Relaxed structures from a DFT study of an O vacancy holding one H in amorphous In-Ga-Zn oxide (In:Ga:Zn = 3:2:1)

They can include metastable forms and reference structures, such as a clean host or a free molecule. Learned potentials proposed many of the starting structures, and made any amorphous part.

A periodic cell (Ga24HIn36O101Zn12, charge -1), relaxed in HSE06:
174
Lattice="12.9798 0 0 0 12.9798 0 0 0 12.9798" pbc="T T T"
O 6.406 6.702 0.039
O 2.358 3.325 0.055
O 1.878 6.711 0.096
O 3.617 11.216 0.118
O 4.549 4.958 0.312
Ga 10.031 1.196 0.429
In 8.278 7.619 0.526
In 8.002 3.326 0.55
O 0.513 9.242 0.558
O 8.198 1.181 0.737
In 4.561 2.924 0.742
In 10.947 5.151 0.755
O 4.25 8.592 0.858
O 11.163 12.888 1.034
O 10.13 2.966 1.122
Zn 4.028 12.966 1.092
Ga 0.928 3.779 1.153
O 12.098 6.888 1.246
In 9.889 10.913 1.281
O 9.101 5.826 1.393
In 0.226 0.418 1.543
Ga 5.736 5.798 1.576
Zn 2.853 7.471 1.603
Ga 4.603 10.178 1.656
O 0.83 11.438 1.837
O 9.336 8.817 1.887
O 0.045 2.39 2.005
O 2.419 0.517 2.1
O 5.436 1.504 2.1
O 6.777 4.166 2.063
O 5.356 11.859 2.051
In 7.077 0.188 2.257
O 1.545 4.907 2.519
O 4.231 6.328 2.614
In 0.043 9.496 2.619
O 8.401 11.618 2.552
O 3.976 3.473 2.735
O 6.877 6.778 2.77
O 11.212 10.566 2.812
O 11.549 4.818 2.892
O 3.193 10.405 2.947
O 1.528 7.908 2.983
In 11.292 2.793 3.119
In 0.067 6.314 3.069
O 5.794 9.56 3.155
In 8.25 5.266 3.292
Ga 3.202 4.985 3.368
Ga 1.814 11.861 3.436
In 3.409 1.648 3.528
Ga 10.055 8.184 3.514
Zn 6.174 2.847 3.563
O 0.164 0.092 3.827
O 10.449 0.913 3.825
O 11.892 8.039 3.866
In 7.622 10.266 3.917
In 5.543 7.676 4.006
O 7.492 1.308 4.092
O 9.429 3.624 4.163
In 4.652 11.329 4.185
In 11.341 12.003 4.232
O 9.521 6.559 4.358
O 0.897 10.469 4.35
O 3.099 12.74 4.548
Ga 9.122 1.822 4.696
In 2.414 9.059 4.669
Zn 10.94 5.222 4.847
O 9.115 9.204 4.757
O 6.507 11.79 4.836
O 6.763 4.263 4.931
O 3.778 7.535 4.925
O 4.925 1.879 4.956
O 1.964 2.379 4.955
Ga 0.456 1.349 5.144
O 12.199 2.71 5.228
O 3.213 4.828 5.215
O 12.947 5.643 5.187
Zn 12.607 7.57 5.749
O 6.523 8.368 5.71
O 3.892 10.239 5.769
In 6.395 0.511 5.986
In 1.248 4.14 6
Zn 8.425 7.785 6.05
O 11.205 11.302 6.139
In 5.06 3.626 6.2
Zn 3.015 1.009 6.311
O 1.414 8.058 6.26
In 8.337 4.109 6.426
O 9.338 2.123 6.497
O 1.054 0.397 6.614
In 3.404 6.55 6.648
O 10.501 4.736 6.764
O 7.967 6.109 6.929
O 11.06 7.713 6.903
O 6.607 2.277 6.985
O 4.5 12.936 7.199
In 11.313 2.788 7.277
Ga 5.785 8.662 7.349
Ga 4.238 11.115 7.324
O 7.88 12.486 7.258
O 3.622 2.66 7.405
In 12.615 12.148 7.46
O 5.032 5.274 7.583
In 10.653 9.697 7.608
O 0.463 2.985 7.702
O 2.044 5.361 7.659
O 8.575 9.23 7.662
Zn 1.504 9.263 7.703
O 11.261 0.719 7.823
O 4.029 8.174 7.831
Ga 9.49 0.187 7.948
Ga 10.762 6.184 7.918
O 5.899 10.444 7.876
O 12.753 10.189 8.194
O 2.671 10.751 8.234
Ga 7.787 10.873 8.235
Ga 6.725 5.805 8.328
O 7.729 4.029 8.491
Ga 7.202 2.265 8.716
O 6.5 7.671 8.714
O 9.777 11.452 8.699
Zn 4.275 1.062 8.878
In 3.097 3.998 8.926
Ga 0.885 1.771 8.986
Zn 0.966 6.35 9.046
O 12.113 5.92 9.137
O 8.735 1.322 9.218
O 9.557 6.483 9.304
O 0.67 12.867 9.311
O 11.118 3.183 9.371
O 1.558 8.153 9.383
O 5.877 1.6 9.731
O 2.621 1.954 9.656
In 8.263 8.198 9.669
O 10.695 8.95 9.719
Ga 2.11 11.715 9.677
In 3.581 8.331 9.846
O 7.805 10.27 10.079
O 7.094 5.78 10.232
O 1.46 4.885 10.341
In 12.783 9.496 10.255
O 3.657 12.463 10.267
Ga 9.759 2.37 10.373
In 8.885 4.732 10.497
O 4.116 4.259 10.646
Zn 10.003 10.754 10.589
O 0.239 2.12 10.743
In 12.405 4.275 10.703
Ga 10.733 7.195 10.763
O 1.601 10.464 10.91
O 4.719 9.596 10.994
O 11.835 11.197 11.114
In 12.294 0.185 11.171
O 4.28 6.987 11.265
O 12.422 7.747 11.347
Ga 4.529 11.364 11.458
Zn 5.917 1.164 11.586
O 10.509 1.183 11.597
In 5.799 5.037 11.564
O 10.71 5.435 11.557
O 9.122 7.8 11.595
In 2.223 1.694 11.711
O 6.17 12.126 11.835
In 2.807 5.315 11.931
Ga 7.402 10.733 11.852
Ga 5.292 8.218 12.35
O 6.26 2.972 12.357
H 8.124 4.76 12.438
O 9.13 11.095 12.373
O 0.988 0.094 12.493
O 4.089 1.209 12.529
O 6.816 9.274 12.799
O 12.717 4.353 12.876
In 1.542 10.927 12.928
Ga 0.243 7.521 12.963

A periodic cell (Ga24HIn36O101Zn12, charge +1), relaxed in r2SCAN:
174
Lattice="12.9798 0 0 0 12.9798 0 0 0 12.9798" pbc="T T T"
O 2.388 3.311 0.038
O 12.853 4.391 0.001
Ga 0.199 7.567 0.012
In 1.654 10.874 0.021
O 1.848 6.766 0.123
In 8.222 3.529 0.213
O 4.556 5.01 0.157
O 3.712 11.291 0.175
Ga 10.127 1.257 0.408
In 8.292 7.64 0.462
O 0.477 9.29 0.597
O 8.301 1.297 0.658
In 4.581 2.989 0.661
O 11.431 -0.001 0.781
In 11.025 5.146 0.782
O 4.255 8.687 0.847
Zn 4.133 0.087 1.099
O 10.328 2.978 1.149
O 9.013 5.633 1.121
In 9.965 10.863 1.205
Ga 1.033 3.74 1.253
O 12.074 6.927 1.301
Ga 5.756 5.838 1.409
In 0.429 0.463 1.599
Zn 2.897 7.507 1.577
Ga 4.634 10.236 1.718
O 6.801 4.173 1.784
O 9.384 8.8 1.842
O 2.539 0.854 1.893
O 0.985 11.478 1.949
O 5.529 1.576 1.972
In 7.167 0.27 2.12
O 5.394 11.917 2.147
O 0.18 2.404 2.173
O 8.464 11.664 2.439
O 4.299 6.367 2.54
O 1.624 4.907 2.593
O 6.933 6.829 2.589
O 4.101 3.531 2.748
In 0.042 9.485 2.653
O 11.26 10.639 2.769
O 11.534 4.825 2.928
O 1.557 7.902 2.963
O 3.214 10.368 3.024
In 11.352 2.784 3.144
In 8.217 5.213 3.123
In 0.106 6.316 3.088
O 5.822 9.551 3.179
Zn 6.16 2.893 3.409
Ga 3.307 5.053 3.391
In 3.353 1.731 3.531
Ga 10.054 8.15 3.482
O 10.488 0.892 3.647
Ga 1.789 11.744 3.64
In 7.664 10.335 3.802
O 11.88 8.046 3.885
O 0.265 0.082 3.97
In 5.627 7.627 3.994
O 7.504 1.272 4.072
O 9.493 6.486 4.192
In 4.675 11.327 4.246
In 11.396 12.031 4.241
O 9.393 3.528 4.356
O 0.84 10.375 4.459
O 3.088 12.773 4.514
Ga 9.178 1.658 4.684
O 6.736 4.357 4.717
In 2.441 8.965 4.668
O 9.099 9.202 4.697
Zn 10.94 5.276 4.814
O 3.826 7.454 4.91
O 4.902 1.881 4.977
O 6.54 11.701 4.954
O 2.01 2.322 5.135
O 3.263 4.789 5.234
O 12.926 5.675 5.191
Ga 0.484 1.299 5.337
O 12.269 2.717 5.285
Zn 12.55 7.586 5.79
O 6.476 8.233 5.822
O 3.784 10.262 5.798
In 6.388 0.535 5.918
In 1.229 4.19 5.989
Zn 8.426 7.912 6.048
In 5.111 3.696 6.152
In 8.333 4.198 6.209
O 1.385 8.012 6.243
O 11.056 11.55 6.187
Zn 3.217 1.168 6.313
O 9.739 1.501 6.467
O 10.503 4.718 6.695
In 3.5 6.518 6.694
O 6.856 2.359 6.808
O 10.856 7.745 6.753
O 8.259 6.187 6.938
O 0.824 0.52 6.985
O 4.51 12.93 7.216
In 11.382 2.918 7.27
Ga 4.176 11.104 7.349
O 7.719 12.434 7.349
O 5.335 5.399 7.374
O 3.782 2.727 7.496
Ga 5.754 8.495 7.485
In 10.635 9.738 7.523
O 2.017 5.42 7.643
Zn 1.435 9.294 7.605
O 8.543 9.392 7.63
Ga 9.383 0.133 7.723
Ga 10.465 6.24 7.829
In 12.337 12.195 7.798
O 0.485 3.185 7.859
O 4.022 8.079 7.971
O 5.751 10.317 7.962
O 12.714 10.157 8.129
Ga 7.5 10.839 8.205
O 8.097 3.985 8.345
Ga 6.961 5.794 8.308
O 2.715 10.617 8.38
O 11.606 1.194 8.565
Ga 7.31 2.331 8.614
O 10.286 11.756 8.652
Zn 4.276 1.155 8.892
Ga 0.662 1.594 8.911
In 2.741 3.903 8.94
Zn 0.79 6.367 8.941
O 6.661 7.616 8.851
O 8.78 1.274 9.122
O 11.888 6.218 9.064
O 1.403 8.168 9.297
O 9.397 6.434 9.357
O 10.754 3.551 9.534
O 0.632 12.7 9.545
O 5.953 1.715 9.645
O 2.476 1.854 9.572
O 10.614 8.995 9.619
In 8.43 8.354 9.698
Ga 2.143 11.689 9.771
Ga 10.348 1.808 9.889
In 3.338 8.659 9.894
O 7.945 10.478 10.024
O 6.979 5.235 10.118
In 12.816 9.44 10.213
O 1.263 4.942 10.31
O 3.698 12.513 10.27
In 8.999 4.603 10.517
Zn 10.099 10.838 10.519
O 3.913 4.359 10.573
Ga 10.822 7.085 10.639
O 0.166 2.086 10.796
In 12.394 4.155 10.868
O 4.812 9.731 10.943
O 1.792 10.3 10.963
O 11.909 11.037 11.225
H 6.227 3.285 11.293
In 5.428 5.637 11.254
O 4.118 7.249 11.267
O 12.408 7.755 11.366
In 12.329 0.037 11.481
Zn 5.976 1.067 11.471
O 10.525 1.113 11.533
Ga 4.575 11.455 11.497
O 10.796 5.401 11.592
O 9.227 7.804 11.589
In 2.257 1.641 11.664
Ga 7.498 10.826 11.834
O 6.24 12.18 11.866
In 2.581 5.266 11.956
O 6.329 2.9 12.179
Ga 5.29 8.437 12.317
O 9.228 11.191 12.317
O 4.182 1.25 12.43
O 1.167 0.006 12.526
O 6.892 9.379 12.775
O 6.383 6.828 12.851

A periodic cell (Ga24HIn36O101Zn12, charge +1), relaxed in HSE06:
174
Lattice="12.9798 0 0 0 12.9798 0 0 0 12.9798" pbc="T T T"
O 2.383 3.309 0.022
O 12.84 4.355 0.018
In 1.662 10.891 0.024
O 1.866 6.767 0.079
In 8.229 3.511 0.23
O 4.573 4.982 0.154
O 3.714 11.298 0.187
Ga 10.156 1.284 0.389
In 8.301 7.587 0.41
O 0.519 9.288 0.607
O 11.553 0.145 0.714
O 8.342 1.284 0.703
In 4.586 2.973 0.668
In 11.033 5.152 0.792
O 4.261 8.696 0.852
Zn 4.151 0.09 1.109
O 9.027 5.641 1.136
O 10.33 2.998 1.152
In 9.837 10.72 1.24
Ga 1.041 3.737 1.259
O 12.115 6.906 1.286
Ga 5.753 5.823 1.426
In 0.485 0.495 1.586
Zn 2.889 7.503 1.566
Ga 4.616 10.237 1.739
O 6.824 4.167 1.794
O 9.386 8.706 1.818
O 2.572 0.906 1.879
O 1 11.507 1.934
O 5.564 1.572 1.959
In 7.181 0.259 2.132
O 0.22 2.414 2.214
O 5.388 11.911 2.173
O 4.284 6.358 2.537
O 8.403 11.603 2.468
O 1.638 4.921 2.575
O 6.9 6.789 2.644
In 0.024 9.48 2.634
O 4.105 3.518 2.747
O 11.261 10.677 2.694
O 11.557 4.808 2.923
O 1.547 7.899 2.962
O 3.199 10.361 3.036
In 11.363 2.767 3.12
In 8.213 5.206 3.121
In 0.113 6.311 3.084
O 5.793 9.542 3.204
Zn 6.163 2.873 3.413
Ga 3.31 5.04 3.388
In 3.334 1.742 3.548
Ga 10.027 8.097 3.482
O 10.494 0.886 3.645
Ga 1.765 11.735 3.639
O 11.858 8.041 3.851
In 7.598 10.332 3.873
O 0.26 0.078 3.969
In 5.603 7.624 4.008
O 7.513 1.232 4.086
O 9.504 6.439 4.187
In 11.406 12.018 4.214
In 4.63 11.333 4.255
O 9.389 3.518 4.364
O 0.813 10.359 4.419
O 3.061 12.778 4.493
Ga 9.185 1.652 4.682
O 6.744 4.326 4.732
In 2.414 8.953 4.673
O 9.059 9.173 4.654
Zn 10.959 5.232 4.809
O 3.813 7.457 4.933
O 4.889 1.872 4.978
O 6.478 11.686 4.997
O 1.998 2.33 5.14
O 3.272 4.782 5.231
O 12.941 5.671 5.181
Ga 0.474 1.303 5.325
O 12.253 2.709 5.268
Zn 12.528 7.594 5.765
O 6.466 8.226 5.828
O 3.731 10.281 5.802
In 6.372 0.527 5.925
In 1.246 4.206 5.997
Zn 8.421 7.934 6.069
In 5.129 3.676 6.165
In 8.343 4.228 6.19
O 1.343 8.053 6.241
O 11.112 11.5 6.153
Zn 3.209 1.181 6.32
O 9.743 1.486 6.459
O 10.515 4.706 6.706
In 3.549 6.491 6.704
O 10.844 7.761 6.749
O 6.826 2.327 6.812
O 8.3 6.201 6.943
O 0.79 0.527 6.971
In 11.393 2.908 7.239
O 4.483 12.923 7.222
O 5.37 5.394 7.353
Ga 4.169 11.095 7.354
O 7.707 12.434 7.353
O 3.776 2.741 7.501
Ga 5.768 8.483 7.499
In 10.651 9.747 7.525
O 2.037 5.429 7.644
Zn 1.423 9.3 7.629
O 8.557 9.412 7.618
Ga 9.353 0.159 7.731
O 0.484 3.187 7.839
Ga 10.445 6.247 7.819
In 12.322 12.21 7.791
O 4.044 8.053 7.982
O 5.752 10.308 7.952
O 12.71 10.181 8.158
Ga 7.499 10.838 8.199
O 8.048 4.005 8.29
Ga 6.995 5.775 8.318
O 2.73 10.607 8.41
O 11.598 1.231 8.557
Ga 7.291 2.352 8.605
O 10.284 11.785 8.616
O 6.702 7.606 8.841
Zn 4.271 1.161 8.891
Ga 0.647 1.605 8.918
In 2.728 3.91 8.941
O 11.881 6.282 9.044
Zn 0.791 6.378 8.959
O 8.771 1.316 9.108
O 1.419 8.179 9.324
O 9.399 6.422 9.365
O 0.633 12.72 9.521
O 5.946 1.728 9.643
O 2.465 1.879 9.579
O 10.736 3.577 9.589
O 10.602 9.016 9.609
In 8.456 8.356 9.685
Ga 2.129 11.699 9.774
Ga 10.343 1.829 9.882
In 3.354 8.651 9.889
O 7.958 10.48 10.013
O 6.988 5.213 10.136
In 12.82 9.478 10.225
O 1.24 4.933 10.316
O 3.675 12.53 10.287
O 3.899 4.414 10.548
Zn 10.097 10.856 10.516
In 9.021 4.639 10.591
Ga 10.851 7.092 10.616
O 0.155 2.082 10.799
In 12.393 4.132 10.904
O 4.781 9.745 10.953
O 1.766 10.332 10.976
O 11.901 11.084 11.191
H 6.285 3.286 11.325
In 5.439 5.632 11.265
O 4.174 7.264 11.253
O 12.402 7.809 11.372
In 12.327 0.066 11.521
Zn 5.974 1.065 11.459
O 10.491 1.1 11.507
Ga 4.558 11.465 11.502
O 10.836 5.433 11.606
O 9.239 7.796 11.566
In 2.273 1.632 11.657
Ga 7.491 10.817 11.813
O 6.236 12.169 11.847
In 2.577 5.241 11.952
O 6.352 2.877 12.198
Ga 5.289 8.443 12.32
O 9.212 11.16 12.348
O 4.189 1.26 12.431
O 1.202 0.014 12.504
O 6.908 9.348 12.728
O 6.381 6.813 12.88
Ga 0.219 7.577 12.978

A periodic cell (Ga24HIn36O101Zn12, charge +1), relaxed in r2SCAN:
174
Lattice="12.9798 0 0 0 12.9798 0 0 0 12.9798" pbc="T T T"
Ga 0.284 7.411 0.027
O 3.655 11.217 0.116
O 4.746 4.707 0.175
O 1.882 6.525 0.179
Ga 10.15 1.451 0.269
O 11.63 0.428 0.561
In 8.153 7.56 0.617
In 8.163 3.453 0.661
O 0.869 9.043 0.72
O 8.33 1.268 0.754
In 10.93 5.198 0.795
O 4.232 8.595 0.828
In 4.278 2.829 0.907
Zn 4.126 0.014 0.972
Ga 0.975 3.912 1.127
O 8.926 5.587 1.234
O 10.226 3.104 1.256
O 12.061 6.944 1.31
In 9.719 10.643 1.337
In 0.588 0.608 1.506
Ga 5.708 5.719 1.474
Zn 2.771 7.577 1.57
Ga 4.622 10.195 1.623
O 2.716 1.091 1.795
O 0.99 11.561 1.847
O 5.62 1.599 1.983
O 9.356 8.654 1.965
O 5.356 11.915 2.04
O 0.248 2.531 2.118
O 6.768 4.168 2.051
In 7.177 0.215 2.231
O 4.254 6.34 2.528
O 1.547 4.948 2.574
O 6.915 6.828 2.578
In 0.048 9.46 2.624
O 11.295 10.711 2.66
O 8.454 11.597 2.69
O 4.017 3.538 2.877
O 11.447 4.901 2.978
O 3.19 10.32 2.97
In 11.438 2.851 3.109
O 1.551 7.835 3.087
O 5.833 9.603 3.087
In 0.04 6.314 3.151
In 8.159 5.269 3.341
Ga 3.203 5.085 3.405
O 10.404 1.07 3.517
Zn 6.137 2.855 3.52
Ga 10.043 8.167 3.642
Ga 1.686 11.741 3.578
In 3.3 1.718 3.666
O 0.213 0.135 3.861
In 5.585 7.698 3.875
O 11.879 8.083 3.927
O 7.521 1.343 4.108
In 7.571 10.282 4.125
In 4.619 11.382 4.112
In 11.245 12.197 4.058
O 9.321 3.716 4.442
O 9.433 6.568 4.397
O 0.828 10.356 4.426
O 2.996 12.727 4.447
Ga 9.18 1.841 4.655
In 2.488 9.005 4.656
O 6.433 11.861 4.838
O 6.656 4.391 4.877
Zn 10.85 5.236 4.911
O 9.199 9.283 4.86
O 4.937 1.921 4.953
O 3.927 7.531 4.979
O 1.918 2.314 5.159
O 3.123 4.855 5.241
Ga 0.371 1.274 5.315
O 12.19 2.717 5.278
O 12.84 5.659 5.261
O 6.556 8.576 5.6
Zn 12.633 7.605 5.789
O 3.994 10.222 5.773
In 6.391 0.597 5.948
In 1.149 4.163 6.048
Zn 8.384 7.898 6.145
O 11.029 12.348 6.084
In 5.014 3.712 6.159
O 1.466 8.008 6.239
In 8.235 4.163 6.423
Zn 2.885 1.125 6.522
O 9.576 1.757 6.464
In 3.311 6.576 6.676
O 10.392 4.737 6.83
O 0.943 0.45 6.887
O 6.782 2.396 6.919
O 7.941 6.177 6.946
O 11.101 7.694 6.964
O 4.47 0.089 7.146
Ga 5.492 8.83 7.116
O 7.867 12.294 7.133
In 11.299 2.904 7.326
Ga 4.152 11.272 7.273
Ga 9.57 0.03 7.397
O 3.717 2.712 7.474
O 5.025 5.391 7.483
O 1.985 5.368 7.683
Zn 1.548 9.271 7.654
In 12.418 12.137 7.734
O 0.417 3.112 7.828
O 3.833 8.278 7.835
O 8.587 9.249 7.75
In 10.667 9.519 7.921
O 5.754 10.527 7.884
Ga 10.794 6.172 7.969
O 12.757 10.1 8.143
O 2.57 10.889 8.099
Ga 6.574 6.101 8.195
Ga 7.577 10.807 8.19
O 11.635 1.117 8.451
O 6.354 7.923 8.51
O 10.335 11.569 8.454
O 8 3.923 8.582
Ga 7.405 2.185 8.673
Zn 4.307 1.187 8.864
O 8.832 1.054 8.955
Ga 0.592 1.606 8.965
In 2.874 3.927 8.961
O 12.136 5.619 9.062
Zn 0.906 6.296 9.089
O 9.673 6.71 9.347
O 1.442 8.106 9.341
O 2.47 1.84 9.538
O 0.65 12.675 9.543
O 5.992 1.63 9.673
O 10.624 3.321 9.659
In 8.057 8.166 9.736
Ga 2.213 11.706 9.697
Ga 10.343 1.491 9.91
In 3.455 8.473 9.908
O 7.158 6.038 9.996
O 10.794 9.194 10.021
O 7.936 10.389 10.038
O 3.824 12.439 10.206
In 8.975 4.731 10.28
In 12.952 9.41 10.334
O 1.45 4.848 10.393
O 4.182 4.206 10.538
Zn 10.04 11.066 10.547
O 0.097 2.105 10.781
In 12.342 4.221 10.768
O 2.115 10.215 10.818
O 4.939 9.529 10.938
O 10.547 12.952 10.895
Ga 10.629 7.315 10.957
O 4.209 6.995 11.228
Zn 5.857 0.852 11.349
In 5.89 5.11 11.34
O 12.43 7.607 11.394
Ga 4.537 11.245 11.441
In 12.469 12.951 11.536
In 2.286 1.758 11.601
O 10.561 5.44 11.585
O 7.602 3.868 11.71
O 8.995 7.868 11.673
H 10.008 2.183 11.807
O 12.616 10.872 11.787
In 2.913 5.309 11.877
Ga 7.457 10.66 11.861
O 6.193 12.019 11.877
Ga 5.283 8.205 12.336
O 4.283 1.338 12.376
O 9.172 11.022 12.419
O 1.369 0.111 12.49
O 12.692 4.439 12.9
O 6.347 6.661 12.895
O 6.822 9.266 12.883
In 1.532 10.838 12.86
O 2.346 3.386 12.962

A periodic cell (Ga24HIn36O101Zn12, charge +1), relaxed in HSE06:
174
Lattice="12.9798 0 0 0 12.9798 0 0 0 12.9798" pbc="T T T"
Ga 0.278 7.426 0.037
O 3.628 11.227 0.122
O 4.758 4.698 0.186
O 1.885 6.559 0.154
Ga 10.152 1.467 0.261
O 11.653 0.476 0.536
In 8.16 7.544 0.594
In 8.172 3.452 0.673
O 0.786 9.083 0.716
O 8.336 1.278 0.77
In 10.93 5.183 0.799
O 4.232 8.609 0.838
In 4.268 2.831 0.913
Zn 4.114 0.021 0.976
Ga 0.979 3.918 1.117
O 8.931 5.595 1.245
O 10.222 3.11 1.27
O 12.067 6.91 1.307
In 9.694 10.633 1.343
In 0.603 0.631 1.483
Ga 5.712 5.713 1.493
Zn 2.784 7.55 1.582
Ga 4.581 10.208 1.637
O 2.723 1.127 1.79
O 0.986 11.599 1.827
O 9.355 8.641 1.939
O 5.618 1.603 1.974
O 0.258 2.538 2.109
O 6.787 4.165 2.061
O 5.336 11.914 2.054
In 7.164 0.226 2.211
O 4.245 6.329 2.524
O 1.555 4.965 2.554
O 6.892 6.813 2.621
In 0.01 9.461 2.626
O 8.393 11.581 2.644
O 11.271 10.737 2.656
O 4.018 3.535 2.881
O 11.463 4.878 2.983
O 3.165 10.33 2.971
In 11.454 2.834 3.096
In 0.037 6.309 3.145
O 1.521 7.848 3.069
O 5.801 9.599 3.111
In 8.151 5.267 3.35
Ga 3.201 5.078 3.409
O 10.411 1.069 3.518
Zn 6.138 2.847 3.524
Ga 10.014 8.147 3.626
Ga 1.681 11.742 3.554
In 3.302 1.725 3.667
O 0.222 0.148 3.858
In 5.562 7.701 3.896
O 11.852 8.079 3.913
O 7.523 1.318 4.103
In 7.539 10.299 4.091
In 4.595 11.383 4.12
In 11.281 12.214 4.059
O 9.44 6.544 4.383
O 0.804 10.364 4.391
O 2.988 12.74 4.408
O 9.3 3.711 4.466
Ga 9.177 1.836 4.645
In 2.455 9.009 4.648
O 9.121 9.251 4.815
O 6.659 4.374 4.892
Zn 10.856 5.217 4.905
O 3.872 7.517 4.941
O 6.403 11.838 4.863
O 4.932 1.916 4.96
O 1.931 2.329 5.16
O 3.13 4.853 5.243
Ga 0.396 1.283 5.308
O 12.19 2.699 5.251
O 12.86 5.654 5.252
O 6.501 8.517 5.644
Zn 12.628 7.6 5.778
O 3.913 10.252 5.75
In 6.385 0.587 5.939
In 1.176 4.18 6.058
O 11.035 12.311 6.078
In 5.032 3.705 6.168
Zn 8.352 7.902 6.153
O 1.457 8.03 6.243
O 9.596 1.725 6.444
In 8.242 4.168 6.423
Zn 2.898 1.139 6.526
In 3.334 6.581 6.667
O 10.415 4.726 6.839
O 0.948 0.45 6.873
O 6.795 2.372 6.908
O 7.955 6.166 6.959
O 11.13 7.697 7
O 4.46 0.067 7.149
O 7.865 12.281 7.133
Ga 5.53 8.783 7.196
In 11.31 2.881 7.271
Ga 4.148 11.246 7.264
Ga 9.567 0.009 7.379
O 3.741 2.72 7.485
O 5.055 5.395 7.47
O 2.024 5.371 7.689
Zn 1.523 9.275 7.669
O 8.605 9.252 7.747
In 12.419 12.155 7.732
O 0.412 3.111 7.787
O 3.868 8.24 7.864
In 10.678 9.522 7.943
O 5.758 10.508 7.871
Ga 10.815 6.161 7.981
O 2.6 10.851 8.142
Ga 6.604 6.072 8.221
O 12.754 10.128 8.163
Ga 7.582 10.797 8.188
O 11.651 1.135 8.434
O 10.347 11.575 8.451
O 8.009 3.906 8.571
O 6.405 7.896 8.566
Ga 7.411 2.171 8.658
O 8.843 1.051 8.93
Zn 4.318 1.171 8.866
Ga 0.606 1.63 8.956
In 2.92 3.944 8.97
O 12.149 5.625 9.091
Zn 0.929 6.287 9.097
O 9.687 6.695 9.354
O 1.438 8.113 9.355
O 2.482 1.872 9.54
O 0.666 12.702 9.523
O 6.008 1.614 9.669
O 10.622 3.319 9.687
In 8.104 8.162 9.748
Ga 2.205 11.706 9.705
Ga 10.353 1.493 9.872
In 3.435 8.481 9.925
O 7.179 5.997 10.015
O 10.794 9.201 10.025
O 7.936 10.38 10.03
O 3.806 12.446 10.225
In 8.981 4.704 10.287
In 12.942 9.418 10.344
O 1.476 4.843 10.395
O 4.208 4.25 10.541
Zn 10.058 11.084 10.564
O 0.108 2.121 10.762
In 12.349 4.219 10.771
O 2.091 10.226 10.836
O 10.561 0.005 10.888
O 4.902 9.539 10.949
Ga 10.643 7.282 10.963
O 4.2 7.016 11.242
Zn 5.858 0.85 11.354
In 5.913 5.108 11.37
O 12.423 7.627 11.406
In 12.479 0.011 11.522
Ga 4.518 11.251 11.455
In 2.3 1.771 11.593
O 10.561 5.428 11.593
O 7.615 3.872 11.735
O 9.014 7.853 11.669
O 12.612 10.916 11.75
H 9.971 2.222 11.824
Ga 7.455 10.658 11.846
In 2.925 5.324 11.879
O 6.184 12.008 11.874
Ga 5.274 8.213 12.343
O 4.286 1.355 12.377
O 9.164 11.021 12.425
O 1.372 0.139 12.474
O 6.838 9.24 12.839
O 12.687 4.426 12.897
O 6.341 6.66 12.92
In 1.501 10.854 12.857
O 2.351 3.399 12.95
